ZrTaIr6 (P4/mmm)

The starting structure is a guess, made by putting other elements into another crystal's structure, and relaxing or resizing it with learned potentials.

How was it computed?
The geometry is from r2SCAN (our DFT code, 500 eV cutoff) under symmetry constraints. Values from PBEsol (our DFT code) follow a separate relaxation.

Computing times, on virtual CPUs of a shared AMD EPYC server
Method | k-points | One run
r2SCAN (our DFT code) | 7×7×10 | 72 s on 1 CPU
PBEsol (our DFT code) | 7×7×10 | 51 s on 1 CPU
MN15-L (VASP) | 7×7×10 | not given
r2SCAN+SOC (VASP) | 7×7×10 | not given
HSE06 (our DFT code) | 6×6×8 | 64 s on 6 CPUs
One run is the wall time to compute the 8-atom cell from scratch, at fixed geometry with those k-points, plus any analysis of its bands, orbitals and charges, which differs between methods.

The resistivity is only the part that phonons cause in a perfect, ordered crystal, by the Boltzmann equation with harmonic phonons and no thermal expansion. In tests, half of 74 compounds measured 1.1 to 2 times r2SCAN's value, or 1.2 to 2.1 times PBEsol's, in part from their defects. A quarter measured more, carbides often several times as much, and a few about a third less than was computed. Spin-orbit coupling is left out, and can matter with Ir or Ta: in tests with Ta, W, Re, Ir and Pt, leaving it out put the resistivity 4 to 36% low. The mean over directions is the inverse of the mean conductivity, and is near a polycrystal's value.

Where are the atoms?
The crystal is tetragonal (P4/mmm). Its primitive cell in extended XYZ format, in Å:
8
Lattice="5.555 0 0 0 5.555 0 0 0 3.9229" pbc="T T T"
Zr 0 0 0
Ta 2.777 2.777 0
Ir 0 2.777 0
Ir 2.777 0 0
Ir 1.417 1.417 1.961
Ir 4.138 4.138 1.961
Ir 4.138 1.417 1.961
Ir 1.417 4.138 1.961

What does the calculation predict?
Method | Formation energy (eV/atom) | Volume per atom (Å³) | Resistivity from phonons at 300 K (mean over directions), in μΩ cm | Bulk modulus (GPa)
r2SCAN | −0.785 | 15.13 | 9.5 | n/a
PBEsol | −0.724 | 14.92 | 8.9 | 325

It has no band gap in r2SCAN, and the states at the Fermi level are mainly Ir d. It has none in HSE06 either.

What is known of its stability?
At 0 K, r2SCAN finds no imaginary vibration in a supercell of 96 atoms.